Relaxed structures from a DFT study of perovskite SrHfO3 with 1 Ga for Hf and 1 Nb for Hf in 8 formula units; lowest arrangement found, stress-free

They can include metastable forms, forms that only their symmetry keeps from distorting, and reference structures, such as a clean host or a free molecule. Many lattices were held, and may come from another functional. Learned potentials proposed many of the starting structures, and made any amorphous part.

A crystal, started in the perovskite structure (GaHf6NbSr8O24), relaxed in PBEsol with the lattice free:
{"group": "P-1", "cell": {"a": 8.072, "b": 8.078, "c": 8.091, "alpha": 90.02, "beta": 90.02, "gamma": 90.18}, "sites": [["Ga", "1g", 0, 0.5, 0.5], ["Hf", "1a", 0, 0, 0], ["Hf", "1b", 0, 0, 0.5], ["Hf", "1d", 0.5, 0, 0], ["Hf", "1e", 0.5, 0.5, 0], ["Hf", "1f", 0.5, 0, 0.5], ["Hf", "1h", 0.5, 0.5, 0.5], ["Nb", "1c", 0, 0.5, 0], ["O", "2i", 0.019, 0.5242, 0.2417], ["O", "2i", 0.0217, 0.2552, 0.4781], ["O", "2i", 0.0345, 0.2562, 0.0235], ["O", "2i", 0.0502, 0.0154, 0.7509], ["O", "2i", 0.2438, 0.5357, 0.9757], ["O", "2i", 0.2447, 0.5225, 0.5237], ["O", "2i", 0.2487, 0.9672, 0.0477], ["O", "2i", 0.2499, 0.978, 0.4536], ["O", "2i", 0.4641, 0.2512, 0.9542], ["O", "2i", 0.4661, 0.9473, 0.7499], ["O", "2i", 0.4698, 0.4607, 0.2491], ["O", "2i", 0.4763, 0.2501, 0.5461], ["Sr", "2i", 0.2316, 0.7482, 0.7409], ["Sr", "2i", 0.2346, 0.2678, 0.7404], ["Sr", "2i", 0.2546, 0.2384, 0.2558], ["Sr", "2i", 0.2586, 0.7345, 0.2572]]}

A crystal, started in the perovskite structure (GaHf6NbSr8O24), relaxed in r2SCAN+rVV10 with the lattice free:
{"group": "P-1", "cell": {"a": 8.08, "b": 8.083, "c": 8.096, "alpha": 89.94, "beta": 89.98, "gamma": 89.99}, "sites": [["Ga", "1e", 0.5, 0.5, 0], ["Hf", "1a", 0, 0, 0], ["Hf", "1b", 0, 0, 0.5], ["Hf", "1c", 0, 0.5, 0], ["Hf", "1d", 0.5, 0, 0], ["Hf", "1f", 0.5, 0, 0.5], ["Hf", "1g", 0, 0.5, 0.5], ["Nb", "1h", 0.5, 0.5, 0.5], ["O", "2i", 0.0172, 0.2502, 0.9545], ["O", "2i", 0.0236, 0.4592, 0.2509], ["O", "2i", 0.0351, 0.95, 0.7501], ["O", "2i", 0.036, 0.2513, 0.5441], ["O", "2i", 0.2501, 0.9849, 0.0454], ["O", "2i", 0.2513, 0.9678, 0.4534], ["O", "2i", 0.2557, 0.5161, 0.9811], ["O", "2i", 0.2562, 0.5359, 0.5192], ["O", "2i", 0.4518, 0.0127, 0.7491], ["O", "2i", 0.4656, 0.2561, 0.4806], ["O", "2i", 0.4844, 0.5193, 0.2576], ["O", "2i", 0.4849, 0.2556, 0.0175], ["Sr", "2i", 0.2459, 0.7361, 0.2415], ["Sr", "2i", 0.2474, 0.2423, 0.244], ["Sr", "2i", 0.263, 0.2639, 0.7604], ["Sr", "2i", 0.2658, 0.7455, 0.7595]]}

A crystal, started in the perovskite structure (GaHf6NbSr8O24), relaxed in LDA with the lattice free:
{"group": "P-1", "cell": {"a": 8.002, "b": 8.009, "c": 8.018, "alpha": 90.03, "beta": 90.01, "gamma": 90.18}, "sites": [["Ga", "1g", 0, 0.5, 0.5], ["Hf", "1a", 0, 0, 0], ["Hf", "1b", 0, 0, 0.5], ["Hf", "1d", 0.5, 0, 0], ["Hf", "1e", 0.5, 0.5, 0], ["Hf", "1f", 0.5, 0, 0.5], ["Hf", "1h", 0.5, 0.5, 0.5], ["Nb", "1c", 0, 0.5, 0], ["O", "2i", 0.0192, 0.5244, 0.2427], ["O", "2i", 0.0226, 0.2556, 0.4777], ["O", "2i", 0.0365, 0.2561, 0.0237], ["O", "2i", 0.0527, 0.0152, 0.7509], ["O", "2i", 0.2439, 0.5378, 0.9751], ["O", "2i", 0.2443, 0.5233, 0.5241], ["O", "2i", 0.2488, 0.9657, 0.0496], ["O", "2i", 0.25, 0.977, 0.4516], ["O", "2i", 0.4623, 0.2511, 0.9524], ["O", "2i", 0.4655, 0.9448, 0.7499], ["O", "2i", 0.4687, 0.4592, 0.2491], ["O", "2i", 0.4753, 0.2501, 0.5481], ["Sr", "2i", 0.2306, 0.7481, 0.7407], ["Sr", "2i", 0.2334, 0.2688, 0.7401], ["Sr", "2i", 0.2549, 0.2372, 0.2557], ["Sr", "2i", 0.2597, 0.7331, 0.2574]]}
